Relaxed structures: I4/mmm CaO2(001) on P4/nmm WO3(001)

5 cells of CaO2(001) on 2 of WO3(001), with [2-10] along [110]; the film is strained by +2.5% and +2.5% in the plane and −2.0% along its normal. The learned potential PET-MAD placed the film on the substrate, for up to three pairs of terminations. DFT then relaxed up to 6 Å on each side of the interface, with the rest of the substrate held and the rest of the film rigid, and the same atoms of each slab alone.

The strained slab of I4/mmm CaO2(001) alone (30 Ca and 60 O atoms), relaxed in r2SCAN+rVV10:
90
Lattice="5.3025 5.3025 0 -5.3025 5.3025 0 0 0 30.72" pbc="T T F"
O 0.21 2.877 6.533
O -2.972 3.937 6.533
O 4.452 4.998 6.533
O 1.271 6.058 6.533
O -1.91 7.119 6.533
Ca 2.272 3.821 7.346
Ca -0.91 4.882 7.346
Ca -4.091 5.942 7.347
Ca 3.333 7.003 7.346
Ca 0.151 8.063 7.346
O 0.116 2.709 8.022
O -3.065 3.77 8.022
O 4.358 4.83 8.022
O 1.176 5.891 8.022
O -2.005 6.951 8.022
O 2.336 4.026 9.789
O -0.846 5.086 9.789
O -4.027 6.147 9.789
O 3.396 7.207 9.789
O 0.215 8.268 9.789
Ca 0.165 2.794 10.493
Ca -3.016 3.854 10.493
Ca 4.407 4.915 10.493
Ca 1.226 5.975 10.493
Ca -1.956 7.036 10.493
O 2.233 3.676 11.23
O -0.949 4.736 11.23
O -4.13 5.797 11.23
O 3.293 6.857 11.23
O 0.112 7.918 11.23
O 0.112 2.616 12.984
O -3.07 3.676 12.984
O 4.354 4.737 12.984
O 1.172 5.797 12.984
O -2.009 6.858 12.984
Ca 2.233 3.676 13.732
Ca -0.949 4.737 13.732
Ca -4.13 5.797 13.732
Ca 3.293 6.858 13.732
Ca 0.112 7.918 13.732
O 0.112 2.615 14.48
O -3.07 3.676 14.48
O 4.354 4.736 14.48
O 1.172 5.797 14.48
O -2.009 6.857 14.48
O 2.233 3.676 16.234
O -0.949 4.737 16.234
O -4.13 5.797 16.234
O 3.293 6.858 16.234
O 0.112 7.918 16.234
Ca 0.112 2.616 16.982
Ca -3.07 3.676 16.982
Ca 4.354 4.737 16.982
Ca 1.172 5.797 16.982
Ca -2.009 6.858 16.982
O 2.233 3.676 17.73
O -0.949 4.736 17.73
O -4.13 5.797 17.73
O 3.293 6.857 17.73
O 0.112 7.918 17.73
O 0.112 2.616 19.484
O -3.07 3.676 19.484
O 4.354 4.737 19.484
O 1.172 5.797 19.484
O -2.009 6.858 19.484
Ca 2.083 3.697 20.182
Ca -1.098 4.757 20.182
Ca -4.28 5.818 20.182
Ca 3.144 6.878 20.182
Ca -0.038 7.939 20.182
O -0.244 2.676 20.932
O -3.426 3.736 20.932
O 3.998 4.797 20.932
O 0.816 5.857 20.932
O -2.365 6.918 20.932
O 2.08 3.736 22.702
O -1.101 4.796 22.702
O -4.283 5.857 22.702
O 3.141 6.917 22.702
O -0.041 7.978 22.702
Ca -0.058 2.653 23.381
Ca -3.24 3.713 23.381
Ca 4.184 4.774 23.381
Ca 1.002 5.834 23.381
Ca -2.179 6.895 23.381
O 2.03 3.678 24.204
O -1.152 4.738 24.204
O -4.333 5.799 24.204
O 3.09 6.859 24.204
O -0.091 7.92 24.204
